Relaxed crystal structures

BaSiO3 (P212121), relaxed in r2SCAN0:
{"group": "P2_12_12_1", "cell": {"a": 4.564, "b": 5.601, "c": 12.438}, "sites": [["Ba", "4a", 0.2285, 0.186, 0.1424], ["Si", "4a", 0.1759, 0.8007, 0.9268], ["O", "4a", 0.1763, 0.2794, 0.5428], ["O", "4a", 0.2405, 0.0757, 0.9046], ["O", "4a", 0.2433, 0.6157, 0.8331]]}

BaHf(BO3)2 (R-3), relaxed in r2SCAN0:
{"group": "R-3", "cell": {"a": 5.137, "c": 16.94}, "sites": [["Ba", "3a", 0, 0, 0], ["Hf", "3b", 0, 0, 0.5], ["B", "6c", 0, 0, 0.2376], ["O", "18f", 0.2056, -0.094, 0.2392]]}

RbBa4(AsO4)3 (P63), relaxed in r2SCAN0:
{"group": "P6_3", "cell": {"a": 10.572, "c": 7.836}, "sites": [["Rb", "2b", "1/3", "2/3", -0.0011], ["Ba", "2b", "1/3", "2/3", 0.4965], ["Ba", "6c", 0.2679, 0.9859, 0.2463], ["As", "6c", 0.3835, 0.3549, 0.2503], ["O", "6c", 0.3166, 0.4682, 0.2672], ["O", "6c", 0.5658, 0.4529, 0.2286], ["O", "6c", 0.3149, 0.2419, 0.0818], ["O", "6c", 0.336, 0.244, 0.42]]}

Rb3Ba2ReO4(AsO4)2 (I41/acd), relaxed in r2SCAN0:
{"group": "I4_1/acd", "origin": 2, "cell": {"a": 14.154, "c": 14.768}, "sites": [["Rb", "16e", 0.3527, 0, 0.25], ["Rb", "8b", 0, 0.25, 0.125], ["Ba", "16c", 0, 0, 0], ["As", "16e", 0.1014, 0, 0.25], ["Re", "8a", 0, 0.25, 0.375], ["O", "32g", 0.2932, 0.7195, 0.082], ["O", "32g", 0.163, 0.5793, 0.0407], ["O", "32g", 0.441, 0.3261, 0.0551]]}

Rb3Ba2W2O8(AsO4) (P21/m), relaxed in r2SCAN0:
{"group": "P2_1/m", "cell": {"a": 10.602, "b": 8.132, "c": 10.979, "beta": 119.86}, "sites": [["Ba", "4f", 0.3515, 0.0065, 0.6599], ["Rb", "2e", 0.251, 0.25, 0.0087], ["Rb", "2e", 0.0452, 0.25, 0.2715], ["Rb", "2e", 0.7291, 0.25, 0.7377], ["As", "2e", 0.4163, 0.25, 0.3784], ["W", "2e", 0.6415, 0.25, 0.0376], ["W", "2e", 0.9625, 0.25, 0.5718], ["O", "2e", 0.3677, 0.25, 0.503], ["O", "2e", 0.5104, 0.25, 0.8543], ["O", "2e", 0.1515, 0.25, 0.6261], ["O", "2e", 0.5998, 0.25, 0.456], ["O", "2e", 0.5511, 0.25, 0.1373], ["O", "2e", 0.855, 0.25, 0.3865], ["O", "4f", 0.3586, 0.0808, 0.2788], ["O", "4f", 0.7517, 0.0748, 0.0806], ["O", "4f", 0.9125, 0.074, 0.6303]]}

Rb3Ba2W2O8(AsO4) (P-1), relaxed in r2SCAN0:
{"group": "P-1", "cell": {"a": 10.713, "b": 8.136, "c": 10.843, "alpha": 90.54, "beta": 119.41, "gamma": 90.72}, "sites": [["Ba", "2i", 0.3527, 0.0138, 0.6401], ["Ba", "2i", 0.3429, 0.4984, 0.6683], ["Rb", "2i", 0.2638, 0.2112, 0.0027], ["Rb", "2i", 0.054, 0.2398, 0.2737], ["Rb", "2i", 0.7305, 0.2591, 0.7433], ["As", "2i", 0.4177, 0.2576, 0.3747], ["W", "2i", 0.6344, 0.2609, 0.0256], ["W", "2i", 0.9653, 0.251, 0.5707], ["O", "2i", 0.3637, 0.2743, 0.4959], ["O", "2i", 0.5015, 0.2567, 0.8432], ["O", "2i", 0.1502, 0.24, 0.6207], ["O", "2i", 0.5987, 0.2631, 0.4562], ["O", "2i", 0.5615, 0.1741, 0.1262], ["O", "2i", 0.8555, 0.2273, 0.3853], ["O", "2i", 0.3666, 0.0742, 0.2915], ["O", "2i", 0.3595, 0.4099, 0.2582], ["O", "2i", 0.7816, 0.15, 0.0423], ["O", "2i", 0.688, 0.4645, 0.0873], ["O", "2i", 0.9152, 0.0927, 0.648], ["O", "2i", 0.9234, 0.4416, 0.6172]]}

Cs3Ba2W2O8(AsO4) (P-1), relaxed in r2SCAN0:
{"group": "P-1", "cell": {"a": 10.828, "b": 8.304, "c": 10.99, "alpha": 90.12, "beta": 119.79, "gamma": 90.71}, "sites": [["Ba", "2i", 0.3535, 0.0164, 0.6374], ["Ba", "2i", 0.3429, 0.4975, 0.6676], ["Cs", "2i", 0.2456, 0.2222, -0.0117], ["Cs", "2i", 0.0552, 0.2494, 0.2606], ["Cs", "2i", 0.7431, 0.2619, 0.7531], ["As", "2i", 0.4264, 0.2572, 0.3825], ["W", "2i", 0.6244, 0.25, 0.0272], ["W", "2i", 0.9643, 0.2474, 0.56], ["O", "2i", 0.3823, 0.2792, 0.5084], ["O", "2i", 0.4896, 0.2547, 0.8472], ["O", "2i", 0.1469, 0.2413, 0.6051], ["O", "2i", 0.6053, 0.2614, 0.4542], ["O", "2i", 0.5537, 0.1613, 0.1261], ["O", "2i", 0.8499, 0.2296, 0.3772], ["O", "2i", 0.371, 0.0757, 0.3059], ["O", "2i", 0.3634, 0.4045, 0.2643], ["O", "2i", 0.7677, 0.1403, 0.0393], ["O", "2i", 0.6822, 0.4474, 0.0915], ["O", "2i", 0.9204, 0.0874, 0.6371], ["O", "2i", 0.9245, 0.4306, 0.6124]]}

Rb3Ba2W2O8(AsO4) (P-1), relaxed in r2SCAN0:
{"group": "P-1", "cell": {"a": 10.784, "b": 7.963, "c": 10.969, "alpha": 89.98, "beta": 117.68, "gamma": 89.92}, "sites": [["Ba", "2i", 0.3408, 0.01, 0.655], ["Rb", "2i", 0.3011, 0.4881, 0.664], ["Rb", "2i", 0.2871, 0.1933, 0.0075], ["Rb", "2i", 0.0512, 0.2655, 0.2571], ["Ba", "2i", 0.6851, 0.2669, 0.7004], ["As", "2i", 0.4131, 0.2441, 0.3699], ["W", "2i", 0.643, 0.2766, 0.0057], ["W", "2i", 0.9617, 0.2197, 0.5993], ["O", "2i", 0.3861, 0.2419, 0.509], ["O", "2i", 0.5126, 0.2641, 0.8307], ["O", "2i", 0.1456, 0.1903, 0.6907], ["O", "2i", 0.5877, 0.2702, 0.4325], ["O", "2i", 0.5931, 0.1546, 0.1108], ["O", "2i", 0.9013, 0.2261, 0.42], ["O", "2i", 0.3787, 0.0585, 0.2872], ["O", "2i", 0.3204, 0.396, 0.2604], ["O", "2i", 0.7957, 0.1949, 0.0061], ["O", "2i", 0.6752, 0.4836, 0.0655], ["O", "2i", 0.8679, 0.0575, 0.63], ["O", "2i", 0.9107, 0.4044, 0.6523]]}

Rb3Ba2W2O8(AsO4) (P21), relaxed in r2SCAN0:
{"group": "P2_1", "cell": {"a": 10.687, "b": 8.007, "c": 11.062, "beta": 118.16}, "sites": [["Ba", "2a", 0.3368, 0.49, 0.6591], ["Rb", "2a", 0.3351, 0.0076, 0.6792], ["Rb", "2a", 0.2778, 0.2648, 0.0159], ["Rb", "2a", 0.0521, 0.249, 0.2677], ["Ba", "2a", 0.6928, 0.2465, 0.7037], ["As", "2a", 0.4153, 0.2509, 0.3779], ["W", "2a", 0.6608, 0.2608, 0.0237], ["W", "2a", 0.9578, 0.2538, 0.5869], ["O", "2a", 0.3899, 0.2589, 0.5167], ["O", "2a", 0.5355, 0.2865, 0.8471], ["O", "2a", 0.1455, 0.2715, 0.6658], ["O", "2a", 0.5935, 0.2441, 0.4418], ["O", "2a", 0.5747, 0.1823, 0.1152], ["O", "2a", 0.8828, 0.2375, 0.4069], ["O", "2a", 0.3506, 0.0784, 0.2826], ["O", "2a", 0.3492, 0.4198, 0.2792], ["O", "2a", 0.7924, 0.1233, 0.03], ["O", "2a", 0.7429, 0.4505, 0.0959], ["O", "2a", 0.8973, 0.0783, 0.6414], ["O", "2a", 0.8848, 0.4258, 0.63]]}

Rb3Ba2WReSiO12 (P-1), relaxed in r2SCAN0:
{"group": "P-1", "cell": {"a": 10.702, "b": 7.874, "c": 10.968, "alpha": 89.24, "beta": 118, "gamma": 88.78}, "sites": [["Ba", "2i", 0.343, 0.0121, 0.6301], ["Rb", "2i", 0.2865, 0.4845, 0.6405], ["Rb", "2i", 0.2712, 0.2044, 0.0203], ["Rb", "2i", 0.0739, 0.2674, 0.2639], ["Ba", "2i", 0.6692, 0.2796, 0.678], ["Si", "2i", 0.4121, 0.2482, 0.3609], ["Re", "2i", 0.6398, 0.2727, 0.0093], ["W", "2i", 0.975, 0.2129, 0.6076], ["O", "2i", 0.3836, 0.2516, 0.4955], ["O", "2i", 0.5132, 0.2713, 0.8393], ["O", "2i", 0.1608, 0.1801, 0.7084], ["O", "2i", 0.5834, 0.2741, 0.4231], ["O", "2i", 0.5873, 0.1479, 0.1048], ["O", "2i", 0.9196, 0.2057, 0.4289], ["O", "2i", 0.383, 0.0618, 0.2886], ["O", "2i", 0.3189, 0.3975, 0.2495], ["O", "2i", 0.794, 0.1915, 0.0189], ["O", "2i", 0.6657, 0.4741, 0.0703], ["O", "2i", 0.8748, 0.0655, 0.6455], ["O", "2i", 0.9237, 0.4119, 0.6432]]}

Rb3Ba2W2O8(AsO4) (P1), relaxed in r2SCAN0:
{"group": "P1", "cell": {"a": 10.82, "b": 8.1, "c": 10.836, "alpha": 90.19, "beta": 120.09, "gamma": 90.01}, "sites": [["Ba", "1a", 0.345, 0.0138, 0.645], ["Ba", "1a", 0.6566, 1.0045, 0.3817], ["Ba", "1a", 0.3036, 0.504, 0.6769], ["Ba", "1a", 0.7109, 0.5233, 0.3656], ["Rb", "1a", 0.2669, 0.2353, 0.0105], ["Rb", "1a", 0.7744, 0.8036, 1.0782], ["Rb", "1a", 0.0485, 0.2574, 0.2889], ["Rb", "1a", 0.9943, 0.7577, 0.7622], ["Rb", "1a", 0.725, 0.2825, 0.7556], ["Rb", "1a", 0.2704, 0.729, 0.2892], ["As", "1a", 0.4129, 0.2586, 0.4021], ["W", "1a", 0.6222, 0.754, 0.6715], ["W", "1a", 0.6314, 0.2658, 0.0371], ["W", "1a", 0.3884, 0.758, 1.0029], ["W", "1a", 0.9712, 0.2404, 0.6052], ["As", "1a", 0.041, 0.7688, 0.4493], ["O", "1a", 0.3812, 0.2945, 0.5373], ["O", "1a", 0.675, 0.7394, 0.5406], ["O", "1a", 0.4948, 0.2729, 0.8557], ["O", "1a", 0.5227, 0.748, 0.1869], ["O", "1a", 0.1569, 0.2229, 0.6654], ["O", "1a", 0.8682, 0.7951, 0.4019], ["O", "1a", 0.5831, 0.311, 0.4508], ["O", "1a", 0.4379, 0.7065, 0.5945], ["O", "1a", 0.5652, 0.1631, 0.1364], ["O", "1a", 0.4609, 0.8292, 0.8983], ["O", "1a", 0.8656, 0.2324, 0.4173], ["O", "1a", 0.1499, 0.79, 0.6274], ["O", "1a", 0.4044, 0.0525, 0.3762], ["O", "1a", 0.6382, 0.9575, 0.7322], ["O", "1a", 0.2957, 0.3629, 0.2587], ["O", "1a", 0.7309, 0.6273, 0.8172], ["O", "1a", 0.7793, 0.1615, 0.049], ["O", "1a", 0.2522, 0.888, 0.9883], ["O", "1a", 0.6839, 0.4672, 0.107], ["O", "1a", 0.3114, 0.5623, 0.936], ["O", "1a", 0.9066, 0.0862, 0.672], ["O", "1a", 0.0939, 0.9086, 0.372], ["O", "1a", 0.9348, 0.4329, 0.6547], ["O", "1a", 0.0649, 0.5743, 0.4107]]}

Rb2KBa2W2O8(AsO4) (P-1), relaxed in r2SCAN0:
{"group": "P-1", "cell": {"a": 10.708, "b": 7.92, "c": 11.023, "alpha": 90.17, "beta": 118.73, "gamma": 90.28}, "sites": [["Ba", "2i", 0.3445, 0.0064, 0.6573], ["Rb", "2i", 0.3076, 0.4887, 0.6682], ["Rb", "2i", 0.2754, 0.1925, 0.0076], ["K", "2i", 0.0536, 0.2641, 0.2742], ["Ba", "2i", 0.6906, 0.2711, 0.7032], ["As", "2i", 0.4072, 0.242, 0.3704], ["W", "2i", 0.6465, 0.2788, 0.0118], ["W", "2i", 0.9657, 0.2227, 0.6013], ["O", "2i", 0.3805, 0.2408, 0.5085], ["O", "2i", 0.5224, 0.2611, 0.8321], ["O", "2i", 0.1523, 0.1921, 0.6923], ["O", "2i", 0.5843, 0.2734, 0.4348], ["O", "2i", 0.5848, 0.166, 0.1116], ["O", "2i", 0.9018, 0.2297, 0.421], ["O", "2i", 0.3744, 0.0545, 0.2881], ["O", "2i", 0.3096, 0.391, 0.2587], ["O", "2i", 0.8062, 0.1926, 0.0297], ["O", "2i", 0.6774, 0.4897, 0.0659], ["O", "2i", 0.8718, 0.0583, 0.6313], ["O", "2i", 0.9176, 0.4084, 0.6567]]}

Rb2KBa2W2O8(AsO4) (P-1), relaxed in r2SCAN0:
{"group": "P-1", "cell": {"a": 10.774, "b": 7.917, "c": 10.896, "alpha": 89.68, "beta": 118.21, "gamma": 89.74}, "sites": [["Ba", "2i", 0.3391, 0.0098, 0.6545], ["Rb", "2i", 0.2934, 0.4895, 0.6604], ["K", "2i", 0.2929, 0.202, 0.0146], ["Rb", "2i", 0.0476, 0.268, 0.2513], ["Ba", "2i", 0.6841, 0.2654, 0.7019], ["As", "2i", 0.4114, 0.245, 0.3658], ["W", "2i", 0.6366, 0.2785, 0.0054], ["W", "2i", 0.9662, 0.2144, 0.6086], ["O", "2i", 0.3832, 0.2408, 0.5048], ["O", "2i", 0.5078, 0.2673, 0.8271], ["O", "2i", 0.1509, 0.1833, 0.7081], ["O", "2i", 0.5869, 0.2729, 0.4318], ["O", "2i", 0.5798, 0.1678, 0.1115], ["O", "2i", 0.9109, 0.2178, 0.4281], ["O", "2i", 0.3792, 0.0595, 0.2819], ["O", "2i", 0.3163, 0.3971, 0.2535], ["O", "2i", 0.788, 0.1833, 0.0117], ["O", "2i", 0.6768, 0.4871, 0.0626], ["O", "2i", 0.8676, 0.0558, 0.6372], ["O", "2i", 0.9133, 0.4033, 0.6551]]}

Rb2KBa2W2O8(AsO4) (P-1), relaxed in r2SCAN:
{"group": "P-1", "cell": {"a": 10.73, "b": 7.958, "c": 11.063, "alpha": 90.21, "beta": 118.8, "gamma": 90.25}, "sites": [["Ba", "2i", 0.3443, 0.0063, 0.6567], ["Rb", "2i", 0.307, 0.4895, 0.6689], ["Rb", "2i", 0.2751, 0.1926, 0.0069], ["K", "2i", 0.0538, 0.2635, 0.2743], ["Ba", "2i", 0.6911, 0.2711, 0.7034], ["As", "2i", 0.4067, 0.2425, 0.37], ["W", "2i", 0.6473, 0.2772, 0.0119], ["W", "2i", 0.966, 0.2226, 0.6012], ["O", "2i", 0.3796, 0.2423, 0.5089], ["O", "2i", 0.5219, 0.2604, 0.8314], ["O", "2i", 0.1538, 0.1924, 0.6935], ["O", "2i", 0.5854, 0.2737, 0.4355], ["O", "2i", 0.5848, 0.1652, 0.1121], ["O", "2i", 0.9018, 0.2283, 0.42], ["O", "2i", 0.3737, 0.0537, 0.2874], ["O", "2i", 0.3084, 0.392, 0.2571], ["O", "2i", 0.8077, 0.1895, 0.0298], ["O", "2i", 0.6796, 0.4888, 0.0666], ["O", "2i", 0.8714, 0.0583, 0.632], ["O", "2i", 0.9173, 0.4096, 0.6558]]}

Cs2RbBa2W2O8(AsO4) (P-1), relaxed in r2SCAN0:
{"group": "P-1", "cell": {"a": 10.773, "b": 8.257, "c": 10.959, "alpha": 90.92, "beta": 118.44, "gamma": 89.69}, "sites": [["Ba", "2i", 0.3593, 0.0222, 0.6523], ["Ba", "2i", 0.3397, 0.5029, 0.662], ["Cs", "2i", 0.2489, 0.2152, -0.0059], ["Cs", "2i", 0.0577, 0.2272, 0.2707], ["Rb", "2i", 0.7181, 0.2582, 0.7375], ["As", "2i", 0.4274, 0.2552, 0.3834], ["W", "2i", 0.6318, 0.2612, 0.0235], ["W", "2i", 0.9761, 0.2527, 0.5846], ["O", "2i", 0.3805, 0.2723, 0.5093], ["O", "2i", 0.4981, 0.2683, 0.8469], ["O", "2i", 0.1573, 0.2502, 0.6259], ["O", "2i", 0.6055, 0.2515, 0.4552], ["O", "2i", 0.5669, 0.1634, 0.1243], ["O", "2i", 0.8698, 0.1751, 0.4144], ["O", "2i", 0.3696, 0.0776, 0.2987], ["O", "2i", 0.3713, 0.4103, 0.2741], ["O", "2i", 0.776, 0.1563, 0.028], ["O", "2i", 0.6879, 0.4562, 0.0961], ["O", "2i", 0.9535, 0.1361, 0.7055], ["O", "2i", 0.9174, 0.4509, 0.5894]]}

Cs2KBa2W2O8(AsO4) (P-1), relaxed in r2SCAN0:
{"group": "P-1", "cell": {"a": 10.694, "b": 8.206, "c": 10.856, "alpha": 91.06, "beta": 117.56, "gamma": 89.34}, "sites": [["Ba", "2i", 0.3551, 0.0208, 0.6511], ["Ba", "2i", 0.3372, 0.5029, 0.663], ["Cs", "2i", 0.2514, 0.2115, -0.0056], ["Cs", "2i", 0.0588, 0.2225, 0.2659], ["K", "2i", 0.7041, 0.2515, 0.7272], ["As", "2i", 0.4279, 0.2575, 0.3837], ["W", "2i", 0.6345, 0.263, 0.0177], ["W", "2i", 0.9738, 0.2575, 0.5883], ["O", "2i", 0.3771, 0.2722, 0.5089], ["O", "2i", 0.499, 0.2674, 0.8425], ["O", "2i", 0.1573, 0.2494, 0.6368], ["O", "2i", 0.6062, 0.2534, 0.4579], ["O", "2i", 0.5755, 0.1586, 0.1223], ["O", "2i", 0.8734, 0.1779, 0.4177], ["O", "2i", 0.373, 0.0788, 0.2983], ["O", "2i", 0.3735, 0.4145, 0.2751], ["O", "2i", 0.7806, 0.1642, 0.0169], ["O", "2i", 0.685, 0.4597, 0.0905], ["O", "2i", 0.9421, 0.1451, 0.7073], ["O", "2i", 0.9167, 0.4592, 0.5886]]}
